Relaxed structures from a DFT study of an O vacancy near the interface of amorphous HfO2 on amorphous Al2O3

They can include metastable forms and reference structures, such as a clean host or a free molecule. Learned potentials proposed many of the starting structures, and made any amorphous part.

A periodic cell (Al52Hf40O157, charge -1, net moment 1 μB), relaxed in r2SCAN:
249
Lattice="11 0 0 0 11 0 0 0 23.3476" pbc="T T T"
Al 7.782 5.711 0.035
Al 3.309 7.175 0.028
O 0.757 4.525 0.153
Hf 0.045 6.56 0.271
Hf 1.188 9.52 0.337
Hf 4.71 2.305 0.43
O 2.409 0.181 0.504
O 9.669 3.082 0.505
O 3.759 5.469 0.532
O 7.101 7.242 0.649
Hf 8.168 1.835 0.79
Hf 4.508 10.01 0.972
Hf 8.049 8.94 1.098
O 1.74 7.624 1.171
O 10.034 8.222 1.156
O 4.421 7.841 1.336
O 8.606 10.973 1.439
O 7.476 4.967 1.638
O 0.994 1.957 1.67
O 6.302 9.828 1.803
O 5.062 3.768 1.938
Hf 5.361 5.842 1.868
O 4.372 1.148 1.976
O 10.173 5.628 2.028
Hf 0.04 3.768 2.176
O 0.842 9.901 2.329
O 6.983 1.745 2.514
O 3.398 9.942 2.63
Hf 2.343 0.744 2.75
O 1.617 4.426 3.056
Hf 2.888 8.005 3.085
Hf 10.636 8.389 3.157
O 8.434 9.022 3.169
O 3.882 6.282 3.318
Hf 8.425 5.233 3.409
Hf 7.386 10.924 3.364
O 9.514 3.448 3.545
O 6.572 6.443 3.529
Hf 5.3 2.643 3.633
O 1.157 7.235 3.719
O 3.503 1.823 4.13
O 9.424 6.963 4.185
O 8.999 0.568 4.418
O 1.27 0.883 4.44
O 7.05 3.878 4.373
O 4.501 4.229 4.601
Hf 2.6 5.141 4.616
Hf 7.479 7.937 4.761
O 6.389 9.768 4.767
O 3.258 8.564 4.95
O 10.748 9.189 4.981
Hf 8.347 2.445 5.137
Hf 10.765 0.148 5.485
O 1.895 3.497 5.56
Hf 5.704 5.545 5.647
O 7.752 5.993 5.706
O 5.779 7.581 5.893
O 1.325 6.04 6.042
O 4.228 0.277 6.071
Hf 2.65 1.633 6.099
O 10.05 5.052 6.087
Hf 10.552 7.168 6.065
Hf 4.67 9.28 6.054
O 10.282 2.073 6.237
O 8.587 8.563 6.271
O 3.806 5.884 6.45
O 1.454 0.025 6.808
O 7.712 0.855 7.01
O 4.362 2.837 7.016
O 8.056 3.195 6.964
Hf 0.604 4.088 7.016
Hf 5.639 1.237 7.226
O 0.94 8.22 7.291
O 9.929 10.605 7.387
O 6.27 5.045 7.538
Hf 8.437 5.109 7.484
Hf 7.941 9.89 7.572
Hf 2.543 6.949 7.662
O 1.648 2.435 7.819
O 9.682 6.85 7.846
O 5.894 10.156 7.762
O 3.71 8.695 7.851
Hf 9.306 1.727 8.105
Hf 0.662 9.954 8.335
O 10.057 3.791 8.426
O 1.499 5.312 8.388
Hf 4.901 4.039 8.649
O 3.866 0.793 8.669
O 6.04 2.333 8.935
O 0.027 0.877 9.332
O 4.11 5.91 9.299
O 8.268 8.976 9.275
Hf 4.276 9.928 9.444
O 8.365 5.482 9.537
Hf 2.202 1.676 9.611
O 3.189 3.531 9.686
Hf 9.429 7.309 9.833
O 2.119 10.345 9.75
O 2.179 7.308 9.907
O 10.959 8.721 9.885
O 8.791 2.229 10.008
O 5.764 8.46 10.045
Hf 2.157 5.235 10.285
Hf 9.581 4.046 10.507
O 5.831 10.931 10.472
O 0.785 3.765 10.55
O 5.629 3.987 10.778
Hf 5.615 1.881 10.889
Hf 4.536 7.13 10.874
O 10.555 6.035 10.998
Hf 7.298 9.604 11.004
Hf 10.159 0.822 11.219
O 3.72 1.519 11.246
O 3.6 8.934 11.24
Hf 1.489 8.883 11.323
O 8.428 7.877 11.514
O 1.275 1.434 11.581
O 8.228 0.275 11.793
O 3.191 5.949 12.005
O 6.147 6.489 12.019
O 10.145 2.663 12.094
O 8.254 4.444 12.053
Al 6.522 4.747 12.052
O 10.958 10.117 12.088
Al 0.849 3.15 12.219
Al 2.732 1.208 12.714
O 6.469 2.097 12.709
Al 10.732 6.264 12.757
O 1.101 7.446 12.827
Al 7.49 7.342 12.953
O 6.831 9.095 12.96
O 0.611 4.753 13.102
O 2.115 10.46 13.211
Al 8.128 1.327 13.328
O 2.232 2.907 13.353
O 4.244 0.643 13.639
O 9.066 6.333 13.574
Al 2.717 6.617 13.614
O 9.8 0.709 13.723
O 6.573 4.585 13.852
Al 0.321 10.67 13.85
Al 8.366 4.541 13.965
O 3.524 8.195 13.997
Al 5.622 1.543 14.189
Al 3.566 10.019 14.247
O 8.633 2.809 14.3
O 7.012 0.473 14.529
O 4.36 5.862 14.477
Al 6.828 9.703 14.63
Al 1.511 4.084 14.663
O 6.743 7.305 14.723
O 0.865 1.202 14.877
Al 10.218 2.107 14.915
Al 4.886 7.529 15.004
Al 5.373 4.605 15.12
O 1.933 5.838 15.063
O 10.83 9.629 15.204
O 5.173 9.497 15.282
O 5.217 2.793 15.395
O 10.833 3.799 15.357
O 8.224 9.172 15.593
O 8.417 5.194 15.793
O 3.069 10.814 15.771
Al 8.204 7.293 15.862
Al 2.189 1.348 16.026
O 2.405 3.202 15.979
O 9.975 7.07 16.206
O 9.669 1.211 16.34
Al 9.324 10.412 16.326
Al 10.244 5.178 16.43
Al 0.051 8.447 16.495
O 4.294 7.341 16.671
Al 2.277 6.259 16.798
O 5.842 4.888 16.872
Al 4.338 10.302 16.988
O 1.62 7.921 17.146
Al 5.507 2.393 17.164
Al 7.626 4.662 17.322
O 5.301 0.718 17.352
O 7.249 2.847 17.366
O 0.726 5.505 17.35
O 7.354 7.17 17.465
Al 8.52 1.652 17.561
O 10.338 9.689 17.624
O 8.007 10.978 17.584
O 2.483 1.554 17.738
Al 2.531 3.393 17.772
Al 5.608 7.619 17.795
O 9.59 4.38 17.937
O 3.19 5.176 17.892
O 5.514 9.333 18.014
O 2.952 10.073 18.193
O 4.408 3.168 18.413
Al 4.9 4.984 18.45
Al 2.111 8.659 18.681
Al 6.853 10.27 18.669
O 1.163 3.545 18.946
Al 0.156 5.052 19.026
O 9.148 2.05 19.131
O 7.615 5.134 19.058
Al 2.684 0.513 19.241
O 5.315 6.589 19.163
Al 10.685 10.374 19.227
Al 8.007 6.988 19.25
O 0.852 0.633 19.545
O 9.728 6.889 19.498
O 7.651 8.883 19.479
Al 8.82 3.846 19.578
O 0.675 8.989 19.673
O 3.059 7.928 19.942
O 1.118 6.26 19.963
O 6.701 0.442 20.071
Al 0.994 2.306 20.195
O 2.748 1.999 20.28
O 5.352 4.453 20.271
Al 3.973 3.222 20.388
O 9.445 10.775 20.389
Al 8.265 1.282 20.518
O 10.261 4.242 20.547
Al 0.001 7.558 20.463
O 3.78 10.657 20.529
O 7.828 3.045 20.834
Al 2.691 6.322 20.785
Al 5.732 6.109 20.983
O 7.263 7.004 20.972
O 2.982 4.544 21.123
Al 3.982 8.9 21.139
Al 5.287 0.323 21.245
Al 7.253 8.739 21.19
O 5.072 2.255 21.406
O 5.667 9.391 21.519
Al 6.389 3.509 21.632
O 4.33 6.981 21.715
O 0.484 2.428 21.906
Al 9.527 10.626 22.142
O 0.06 8.089 22.172
O 8.463 1.016 22.29
Al 10.382 3.889 22.359
O 6.418 5.118 22.404
O 1.943 6.367 22.43
O 8.375 9.305 22.438
O 9.439 5.549 22.738
O 3.124 8.98 22.776
Al 2.51 4.585 22.908
O 0.066 10.96 22.876
O 5.186 0.407 23.024
O 2.84 2.82 23.224
Al 1.358 1.58 23.28
O 6.634 2.75 23.274

A periodic cell (Al52Hf40O157), relaxed in r2SCAN:
249
Lattice="11 0 0 0 11 0 0 0 23.3476" pbc="T T T"
Al 3.321 7.175 0.021
O 0.771 4.528 0.151
Hf 0.062 6.568 0.251
Hf 1.209 9.518 0.342
Hf 4.717 2.304 0.427
O 2.432 0.181 0.524
O 9.686 3.089 0.504
O 3.768 5.468 0.532
O 7.13 7.263 0.635
Hf 8.188 1.844 0.795
Hf 4.534 10.004 0.972
Hf 8.078 8.954 1.1
O 1.76 7.62 1.168
O 10.068 8.239 1.155
O 4.44 7.839 1.328
O 8.626 10.989 1.465
O 7.493 4.979 1.597
O 1.008 1.952 1.676
Hf 5.375 5.841 1.845
O 6.328 9.836 1.809
O 5.079 3.771 1.942
O 4.404 1.163 1.992
O 10.194 5.648 2.019
Hf 0.081 3.779 2.147
O 0.888 9.879 2.351
O 7.039 1.766 2.565
O 3.442 9.945 2.643
Hf 2.367 0.738 2.752
O 1.647 4.417 3.056
Hf 2.907 8.008 3.072
Hf 10.669 8.355 3.153
O 8.461 9.028 3.173
Hf 8.443 5.255 3.344
O 3.913 6.288 3.319
Hf 7.409 10.923 3.374
O 9.543 3.471 3.513
O 6.603 6.45 3.501
Hf 5.308 2.649 3.631
O 1.189 7.2 3.708
O 3.516 1.82 4.14
O 9.436 6.957 4.184
O 7.073 3.91 4.345
O 1.284 0.872 4.446
O 9.003 0.57 4.474
O 4.514 4.229 4.605
Hf 2.615 5.164 4.605
Hf 7.474 7.929 4.73
O 6.392 9.766 4.76
O 3.24 8.55 4.952
O 10.778 9.168 4.985
Hf 8.407 2.503 5.059
Hf 10.792 0.119 5.485
O 1.928 3.513 5.572
Hf 5.718 5.543 5.644
O 7.757 6.013 5.726
O 5.775 7.58 5.87
O 1.336 6.051 6.046
Hf 4.664 9.284 6.03
O 4.228 0.278 6.089
Hf 2.658 1.632 6.096
O 10.066 5.078 6.121
Hf 10.539 7.175 6.082
O 10.325 2.09 6.208
O 8.594 8.577 6.229
O 3.82 5.872 6.467
O 1.444 0.018 6.83
O 8.098 3.17 6.909
O 4.359 2.82 7.029
Hf 0.643 4.115 7.009
Hf 5.636 1.227 7.289
O 0.921 8.21 7.315
O 7.721 0.824 7.425
O 9.907 10.629 7.411
O 6.284 5.017 7.53
Hf 8.432 5.105 7.481
Hf 7.93 9.83 7.56
Hf 2.555 6.953 7.659
O 5.891 10.097 7.724
O 1.626 2.426 7.836
O 3.703 8.697 7.842
O 9.606 6.91 7.857
Hf 9.418 1.793 8.075
O 10.069 3.801 8.417
O 1.503 5.327 8.4
Hf 0.658 9.941 8.36
Hf 4.888 4.047 8.642
O 3.884 0.786 8.678
O 6.023 2.372 8.965
O 4.12 5.91 9.302
O 0.002 0.825 9.367
O 8.386 9.243 9.357
Hf 4.284 9.913 9.433
O 8.373 5.477 9.536
Hf 2.21 1.665 9.62
O 3.185 3.521 9.693
O 2.129 10.344 9.749
O 2.214 7.312 9.926
Hf 9.432 7.329 9.859
O 10.986 8.69 9.912
O 8.854 2.173 9.986
O 5.793 8.452 10.03
Hf 2.172 5.236 10.294
O 5.851 10.949 10.434
Hf 9.576 4.047 10.514
O 0.779 3.782 10.554
O 5.602 3.995 10.808
Hf 5.596 1.898 10.905
Hf 4.542 7.127 10.879
O 10.533 6.046 11.001
Hf 7.253 9.606 11.063
O 3.635 8.945 11.24
Hf 10.192 0.84 11.288
O 3.71 1.503 11.252
Hf 1.518 8.884 11.347
O 8.378 7.866 11.489
O 1.279 1.447 11.593
O 8.246 0.275 11.769
O 8.247 4.431 12.047
O 3.206 5.948 12.01
O 6.144 6.494 12.033
O 10.157 2.694 12.11
Al 6.515 4.751 12.066
O 10.979 10.111 12.1
Al 0.864 3.175 12.227
Al 2.738 1.212 12.734
O 6.475 2.082 12.713
Al 10.743 6.271 12.764
O 1.113 7.448 12.827
Al 7.489 7.328 12.975
O 6.84 9.092 12.998
O 0.633 4.771 13.101
O 2.13 10.456 13.212
Al 8.128 1.326 13.332
O 2.242 2.914 13.358
O 4.253 0.644 13.648
O 9.069 6.333 13.559
Al 2.739 6.609 13.627
O 9.826 0.724 13.686
O 6.582 4.587 13.859
Al 0.34 10.663 13.868
Al 8.372 4.536 13.974
O 3.539 8.195 13.997
Al 5.63 1.542 14.207
O 8.637 2.804 14.3
Al 3.578 10.017 14.258
O 7.027 0.469 14.534
O 4.37 5.864 14.483
Al 1.525 4.088 14.675
O 6.753 7.298 14.739
Al 6.836 9.704 14.667
O 0.875 1.198 14.88
Al 10.228 2.109 14.914
Al 4.895 7.53 15.017
Al 5.384 4.609 15.132
O 1.946 5.839 15.071
O 10.83 9.627 15.209
O 10.84 3.801 15.347
O 5.179 9.496 15.294
O 5.226 2.801 15.397
O 8.232 9.168 15.614
O 8.427 5.195 15.792
O 3.071 10.807 15.776
Al 8.212 7.29 15.882
Al 2.197 1.344 16.038
O 2.411 3.199 15.985
O 9.986 7.068 16.203
O 9.664 1.204 16.326
Al 9.33 10.406 16.348
Al 10.254 5.177 16.432
Al 0.062 8.444 16.501
O 4.308 7.344 16.683
Al 2.286 6.258 16.808
O 5.856 4.89 16.879
Al 4.348 10.304 16.997
O 1.632 7.92 17.149
Al 5.516 2.399 17.166
O 5.309 0.725 17.327
Al 7.641 4.66 17.328
O 7.259 2.847 17.365
O 0.735 5.502 17.351
O 7.366 7.169 17.48
Al 8.527 1.651 17.563
O 10.353 9.686 17.631
O 8.021 10.974 17.6
O 2.495 1.553 17.746
Al 2.544 3.392 17.779
Al 5.621 7.624 17.809
O 9.595 4.378 17.933
O 3.203 5.177 17.898
O 5.532 9.34 18.024
O 2.967 10.074 18.2
O 4.419 3.168 18.418
Al 4.914 4.986 18.456
Al 2.127 8.659 18.683
Al 6.877 10.258 18.691
O 1.176 3.546 18.949
Al 0.168 5.052 19.028
O 9.154 2.052 19.132
O 7.627 5.132 19.067
Al 2.699 0.512 19.249
O 5.331 6.59 19.175
Al 10.703 10.376 19.233
Al 8.02 6.98 19.265
O 9.742 6.885 19.499
O 7.663 8.871 19.501
O 0.867 0.635 19.552
Al 8.831 3.845 19.582
O 0.693 8.991 19.675
O 3.077 7.928 19.941
O 1.133 6.262 19.959
O 6.717 0.44 20.082
Al 1.01 2.308 20.198
O 2.763 1.999 20.288
O 5.369 4.449 20.273
Al 3.989 3.22 20.388
O 9.461 10.779 20.391
Al 8.281 1.284 20.527
O 10.276 4.243 20.544
Al 0.016 7.561 20.458
O 3.798 10.656 20.534
Al 2.705 6.322 20.779
O 7.849 3.048 20.852
Al 5.739 6.106 20.985
O 7.282 6.993 20.998
O 2.998 4.545 21.121
Al 3.997 8.901 21.14
Al 7.267 8.731 21.213
Al 5.302 0.323 21.251
O 5.086 2.255 21.414
O 5.681 9.389 21.538
Al 6.402 3.508 21.639
O 4.341 6.982 21.719
O 0.496 2.43 21.909
Al 9.555 10.632 22.14
O 0.076 8.098 22.167
O 8.487 1.017 22.301
Al 10.393 3.889 22.351
O 6.41 5.116 22.414
O 1.954 6.367 22.425
O 8.401 9.314 22.444
O 9.457 5.556 22.725
O 3.134 8.982 22.778
Al 2.523 4.583 22.9
O 0.091 10.967 22.886
O 5.197 0.409 23.031
O 2.847 2.819 23.227
Al 1.367 1.572 23.281
O 6.644 2.745 23.288
Al 7.793 5.739 23.342

A periodic cell (Al52Hf40O157, charge +1, net moment 1 μB), relaxed in r2SCAN:
249
Lattice="11 0 0 0 11 0 0 0 23.3476" pbc="T T T"
Al 3.312 7.178 -0.001
O 0.766 4.536 0.133
Hf 0.064 6.579 0.206
Hf 1.207 9.516 0.343
Hf 4.699 2.319 0.387
O 2.432 0.188 0.529
O 9.682 3.095 0.505
O 3.763 5.478 0.52
O 7.119 7.247 0.653
Hf 8.188 1.853 0.796
Hf 4.543 10.003 0.933
O 10.088 8.265 1.125
Hf 8.09 8.933 1.067
O 1.755 7.607 1.159
O 4.443 7.849 1.301
O 8.627 10.988 1.474
O 7.511 4.966 1.59
O 1.009 1.96 1.676
Hf 5.375 5.894 1.823
O 6.341 9.829 1.781
O 5.072 3.805 1.92
O 4.417 1.217 1.979
O 10.23 5.711 2.024
Hf 0.122 3.814 2.114
O 0.941 9.812 2.372
O 3.492 9.976 2.62
Hf 2.39 0.752 2.741
O 7.072 1.753 2.658
O 1.689 4.411 3.032
Hf 2.919 8.046 3.05
Hf 10.708 8.244 3.12
O 8.468 8.996 3.147
Hf 8.427 5.26 3.336
O 3.932 6.329 3.311
Hf 7.455 10.867 3.325
O 9.598 3.507 3.506
O 6.616 6.455 3.488
Hf 5.292 2.719 3.566
O 1.254 7.134 3.716
O 3.532 1.846 4.128
O 9.428 6.941 4.194
O 7.094 3.874 4.338
O 1.296 0.874 4.436
O 8.983 0.571 4.513
O 4.513 4.265 4.595
Hf 2.59 5.227 4.59
Hf 7.474 7.933 4.732
O 6.438 9.816 4.78
O 3.229 8.619 4.923
O 10.787 9.132 4.929
Hf 8.556 2.538 5.016
Hf 10.823 0.068 5.472
O 1.943 3.543 5.564
Hf 5.683 5.57 5.666
O 7.727 6.025 5.74
O 5.76 7.615 5.839
Hf 4.641 9.304 6.042
O 4.261 0.318 6.081
Hf 2.659 1.655 6.074
O 10.031 5.042 6.101
O 1.289 6.054 6.057
Hf 10.494 7.167 6.092
O 10.344 2.092 6.181
O 8.609 8.57 6.226
O 3.788 5.936 6.443
O 1.442 0.008 6.814
O 8.102 3.142 6.871
Hf 0.634 4.105 6.998
O 4.382 2.818 7.063
O 0.872 8.223 7.31
O 9.887 10.647 7.39
O 7.659 0.82 7.475
Hf 5.558 1.191 7.457
O 6.257 5.011 7.535
Hf 8.408 5.08 7.479
Hf 7.907 9.828 7.548
Hf 2.494 6.969 7.666
O 1.635 2.414 7.818
O 3.662 8.708 7.832
O 5.863 10.055 7.751
O 9.582 6.872 7.859
Hf 9.39 1.789 8.065
O 10.053 3.787 8.408
O 1.509 5.296 8.386
Hf 0.638 9.957 8.371
O 3.892 0.763 8.711
Hf 4.888 4.06 8.703
O 6.022 2.392 9.045
O 4.115 5.918 9.334
O 8.356 9.23 9.339
O 10.998 0.83 9.361
O 8.349 5.455 9.537
Hf 4.263 9.866 9.464
Hf 2.179 1.681 9.637
O 3.166 3.524 9.691
O 2.116 10.341 9.754
O 2.129 7.301 9.883
Hf 9.412 7.316 9.856
O 10.944 8.706 9.904
O 8.849 2.157 9.974
O 5.779 8.442 10.052
Hf 2.14 5.245 10.296
O 5.824 10.943 10.448
O 0.772 3.757 10.543
Hf 9.559 4.033 10.515
O 5.558 3.995 10.865
Hf 4.568 7.092 10.921
Hf 5.572 1.886 10.966
O 10.526 6.034 10.99
Hf 7.247 9.607 11.066
O 3.604 8.894 11.235
Hf 10.179 0.833 11.294
O 3.676 1.507 11.251
Hf 1.486 8.866 11.339
O 8.373 7.865 11.486
O 1.259 1.437 11.6
O 8.231 0.277 11.775
O 3.181 5.958 12.005
O 10.143 2.69 12.105
O 8.241 4.416 12.057
Al 6.512 4.729 12.105
O 6.16 6.477 12.057
O 10.972 10.104 12.102
Al 0.852 3.169 12.228
Al 2.723 1.205 12.744
O 6.477 2.089 12.746
Al 10.731 6.264 12.76
O 1.095 7.445 12.822
Al 7.501 7.327 12.984
O 6.84 9.088 12.996
O 0.63 4.769 13.088
O 2.127 10.454 13.221
Al 8.128 1.322 13.351
O 2.233 2.911 13.356
O 4.267 0.635 13.62
O 9.065 6.328 13.556
Al 2.726 6.614 13.627
O 9.83 0.723 13.682
O 6.583 4.57 13.889
Al 0.34 10.658 13.872
Al 8.374 4.528 13.995
O 3.541 8.19 13.991
Al 5.629 1.526 14.229
O 8.641 2.796 14.314
Al 3.585 10.015 14.257
O 7.027 0.456 14.546
O 4.369 5.848 14.474
Al 1.523 4.093 14.671
O 6.753 7.302 14.741
Al 6.835 9.688 14.673
O 0.879 1.196 14.88
Al 10.235 2.108 14.92
Al 4.892 7.516 15.013
Al 5.37 4.591 15.148
O 1.942 5.843 15.066
O 10.828 9.625 15.21
O 10.839 3.806 15.34
O 5.175 9.491 15.296
O 5.217 2.772 15.429
O 8.232 9.165 15.621
O 8.431 5.195 15.798
O 3.104 10.843 15.768
Al 8.211 7.291 15.89
Al 2.2 1.358 16.037
O 2.411 3.209 15.981
O 9.985 7.067 16.205
O 9.677 1.204 16.332
Al 10.26 5.183 16.433
Al 9.327 10.407 16.354
Al 0.059 8.443 16.5
O 4.29 7.32 16.674
Al 2.304 6.266 16.804
O 5.854 4.888 16.884
Al 4.346 10.309 17.003
O 1.632 7.923 17.143
Al 5.528 2.38 17.197
Al 7.64 4.669 17.333
O 0.749 5.498 17.342
O 5.349 0.698 17.408
O 7.265 2.852 17.375
O 7.354 7.161 17.477
Al 8.54 1.659 17.567
O 10.351 9.683 17.632
O 8.026 10.985 17.601
O 2.514 1.564 17.743
Al 2.545 3.402 17.774
Al 5.607 7.611 17.801
O 9.606 4.389 17.94
O 3.207 5.174 17.903
O 5.507 9.321 18.015
O 2.955 10.085 18.187
O 4.426 3.164 18.43
Al 4.918 4.981 18.46
Al 2.123 8.668 18.672
Al 6.829 10.297 18.657
O 1.182 3.543 18.948
Al 0.178 5.045 19.015
O 9.155 2.063 19.141
O 7.628 5.139 19.073
Al 2.697 0.519 19.243
O 5.325 6.588 19.175
Al 10.701 10.384 19.226
Al 8.005 7.001 19.26
O 0.866 0.643 19.538
O 9.722 6.927 19.498
O 7.621 8.897 19.481
Al 8.835 3.857 19.585
O 0.7 9.007 19.672
O 1.123 6.273 19.942
O 3.078 7.933 19.926
O 6.717 0.452 20.091
Al 1.009 2.307 20.196
O 2.762 1.996 20.298
O 5.376 4.45 20.277
Al 3.988 3.223 20.379
Al 0.011 7.577 20.436
O 9.466 10.789 20.395
Al 8.285 1.289 20.531
O 10.282 4.259 20.541
O 3.804 10.657 20.521
Al 2.7 6.328 20.751
O 7.868 3.058 20.876
Al 5.736 6.115 20.981
O 7.272 7.013 21
O 2.998 4.554 21.104
Al 3.993 8.905 21.129
Al 5.3 0.329 21.244
Al 7.252 8.756 21.19
O 5.085 2.268 21.421
Al 6.406 3.518 21.635
O 5.67 9.399 21.57
O 4.335 6.992 21.711
O 0.48 2.426 21.904
O 0.077 8.115 22.149
Al 9.562 10.634 22.137
O 8.49 1.018 22.316
Al 10.382 3.886 22.336
O 6.402 5.123 22.418
O 1.948 6.372 22.402
O 8.397 9.318 22.43
O 9.452 5.557 22.721
O 3.121 8.989 22.769
Al 2.521 4.593 22.878
O 0.088 10.976 22.905
O 5.192 0.43 23.023
O 2.827 2.829 23.212
Al 1.352 1.569 23.276
O 6.645 2.753 23.304
Al 7.792 5.731 23.334

A periodic cell (Al52Hf40O157, charge +2), relaxed in r2SCAN:
249
Lattice="11 0 0 0 11 0 0 0 23.3476" pbc="T T T"
Al 7.779 5.741 0.022
O 0.756 4.577 0.054
Hf 0.069 6.629 0.095
Hf 4.686 2.367 0.345
Hf 1.197 9.534 0.358
O 9.672 3.127 0.472
O 3.742 5.517 0.506
O 2.409 0.214 0.564
O 7.096 7.258 0.692
Hf 8.198 1.875 0.809
Hf 4.564 10.031 0.948
O 10.109 8.359 1.036
Hf 8.075 8.945 1.044
O 1.734 7.589 1.148
O 4.419 7.895 1.305
O 8.682 0.014 1.524
O 7.539 4.985 1.632
O 1.008 2.02 1.668
Hf 5.309 5.97 1.839
O 6.366 9.857 1.81
O 5.055 3.873 1.903
O 4.367 1.328 1.962
Hf 0.159 3.915 2.021
O 10.421 5.946 2.008
O 1.014 9.672 2.412
O 3.535 10.05 2.639
Hf 2.413 0.821 2.737
O 6.962 1.656 2.719
O 1.717 4.392 3.023
Hf 10.696 8.029 2.996
Hf 2.865 8.138 3.054
O 8.494 8.917 3.115
O 9.627 3.566 3.321
O 3.88 6.391 3.308
Hf 7.617 10.874 3.341
Hf 8.312 5.213 3.427
Hf 5.279 2.781 3.499
O 6.554 6.448 3.54
O 1.294 7.09 3.813
O 3.571 1.877 4.151
O 9.419 6.861 4.218
O 1.315 0.886 4.436
O 7.17 3.725 4.359
O 9.06 0.733 4.545
O 4.529 4.325 4.591
Hf 2.527 5.273 4.581
Hf 7.502 7.935 4.74
O 10.754 9.083 4.845
O 3.204 8.724 4.914
O 6.702 9.913 4.951
Hf 8.965 2.774 5.118
Hf 10.871 10.997 5.451
O 1.964 3.543 5.58
Hf 5.598 5.642 5.699
O 7.677 5.975 5.73
O 5.767 7.699 5.838
O 9.851 4.537 5.868
Hf 10.521 7.278 6.03
O 4.352 0.349 6.08
Hf 2.693 1.665 6.084
O 1.102 5.946 6.086
Hf 4.568 9.306 6.134
O 10.48 2.014 6.328
O 8.659 8.43 6.277
O 3.693 6.055 6.39
O 1.466 10.97 6.803
O 8.029 2.991 6.901
Hf 0.597 4.006 7.008
O 4.406 2.789 7.122
O 0.846 8.259 7.265
O 9.846 10.6 7.348
Hf 8.353 4.972 7.442
O 6.198 5.003 7.534
Hf 7.827 9.775 7.465
Hf 5.509 1.141 7.627
O 7.59 0.741 7.655
Hf 2.38 6.948 7.698
O 1.68 2.391 7.832
O 9.709 6.612 7.76
O 5.796 9.992 7.816
O 3.588 8.687 7.863
Hf 9.338 1.708 8.112
O 10.002 3.742 8.403
O 1.556 5.192 8.367
Hf 0.606 9.986 8.384
O 3.862 0.719 8.766
Hf 4.882 4.049 8.783
O 6.018 2.397 9.144
O 8.274 9.092 9.227
O 10.972 0.805 9.362
O 4.096 5.916 9.37
O 8.301 5.417 9.489
Hf 4.233 9.806 9.522
Hf 2.156 1.689 9.68
O 3.161 3.508 9.733
O 1.969 7.247 9.816
Hf 9.382 7.25 9.766
O 2.079 10.311 9.781
O 10.869 8.705 9.851
O 8.845 2.118 10.011
O 5.758 8.418 10.096
Hf 2.093 5.227 10.306
O 0.76 3.694 10.519
Hf 9.537 4.004 10.517
O 5.802 10.916 10.473
O 5.51 3.981 10.937
O 10.504 5.996 10.947
Hf 5.548 1.85 11.041
Hf 4.611 7.022 10.971
Hf 7.268 9.572 11.03
O 3.541 8.781 11.213
Hf 10.167 0.82 11.329
O 3.644 1.482 11.261
Hf 1.424 8.82 11.299
O 8.397 7.824 11.432
O 1.237 1.415 11.625
O 8.223 0.245 11.776
O 3.154 5.96 11.994
O 10.134 2.691 12.117
O 8.237 4.392 12.059
O 6.199 6.439 12.081
O 10.969 10.074 12.1
Al 0.845 3.152 12.23
Al 6.512 4.685 12.153
Al 10.717 6.245 12.725
Al 2.71 1.19 12.768
O 6.493 2.089 12.784
O 1.071 7.43 12.802
O 0.652 4.771 13.044
Al 7.544 7.309 12.965
O 6.881 9.064 12.962
O 2.132 10.454 13.244
Al 8.131 1.301 13.371
O 2.234 2.906 13.353
O 9.074 6.307 13.537
O 4.294 0.624 13.59
Al 2.706 6.623 13.615
O 9.847 0.717 13.665
O 6.596 4.545 13.927
Al 0.355 10.644 13.877
Al 8.386 4.511 14.018
O 3.546 8.183 13.978
Al 5.639 1.5 14.259
O 8.647 2.776 14.328
Al 3.6 10.011 14.256
O 4.378 5.832 14.46
O 7.036 0.422 14.55
Al 1.532 4.104 14.659
O 6.769 7.319 14.729
Al 6.848 9.645 14.654
O 0.89 1.197 14.882
Al 10.251 2.108 14.919
Al 4.896 7.5 14.999
O 1.944 5.852 15.051
Al 5.363 4.572 15.164
O 10.832 9.625 15.21
O 10.841 3.822 15.308
O 5.181 9.48 15.275
O 5.217 2.743 15.46
O 8.242 9.165 15.628
O 8.441 5.201 15.796
O 3.155 10.888 15.758
Al 8.216 7.301 15.898
Al 2.214 1.379 16.035
O 2.414 3.227 15.973
O 9.989 7.071 16.202
O 9.696 1.211 16.334
Al 10.272 5.196 16.422
Al 9.322 10.415 16.362
Al 0.06 8.449 16.504
O 4.282 7.307 16.659
Al 2.328 6.28 16.791
O 5.861 4.891 16.886
Al 4.359 10.325 17.005
O 1.643 7.936 17.129
Al 5.55 2.374 17.228
Al 7.649 4.685 17.334
O 0.77 5.501 17.32
O 7.282 2.865 17.382
O 5.398 0.685 17.479
O 7.346 7.162 17.472
O 8.038 0.01 17.604
Al 8.565 1.679 17.571
O 10.35 9.693 17.631
O 2.548 1.588 17.737
Al 2.552 3.423 17.767
Al 5.598 7.611 17.791
O 9.62 4.405 17.933
O 3.222 5.179 17.899
O 5.5 9.317 17.993
O 2.965 10.115 18.171
O 4.447 3.174 18.446
Al 4.934 4.988 18.462
Al 2.141 8.693 18.648
Al 6.791 10.353 18.627
O 1.192 3.555 18.943
Al 0.196 5.057 18.994
O 7.638 5.157 19.073
Al 2.712 0.54 19.238
O 9.163 2.088 19.151
O 5.318 6.596 19.174
Al 10.709 10.413 19.214
Al 7.997 7.036 19.253
O 0.88 0.668 19.518
O 9.714 6.983 19.47
O 7.592 8.939 19.46
Al 8.846 3.883 19.583
O 0.725 9.046 19.642
O 1.132 6.309 19.9
O 3.096 7.968 19.908
O 6.727 0.48 20.107
Al 1.024 2.32 20.188
O 2.777 2.015 20.302
O 5.405 4.465 20.286
Al 4.007 3.241 20.372
Al 0.021 7.621 20.379
O 9.486 10.818 20.404
Al 8.301 1.308 20.546
O 10.29 4.317 20.525
O 3.819 10.68 20.514
Al 2.713 6.363 20.708
O 7.914 3.087 20.914
Al 5.74 6.14 20.984
O 7.265 7.05 20.991
O 3.016 4.591 21.069
Al 3.994 8.933 21.132
Al 7.241 8.796 21.166
Al 5.31 0.349 21.252
O 5.103 2.298 21.431
Al 6.431 3.549 21.639
O 5.666 9.434 21.6
O 4.342 7.031 21.709
O 0.461 2.439 21.882
O 0.08 8.181 22.085
Al 9.577 10.639 22.141
Al 10.357 3.902 22.296
O 8.491 1.022 22.35
O 6.401 5.149 22.433
O 1.954 6.415 22.353
O 8.38 9.345 22.421
O 9.427 5.58 22.733
Al 2.521 4.63 22.83
O 3.106 9.022 22.773
O 0.087 0.012 22.93
O 5.175 0.467 23.035
O 2.812 2.866 23.179
Al 1.327 1.587 23.27
O 6.658 2.781 23.331
Al 3.295 7.214 23.33
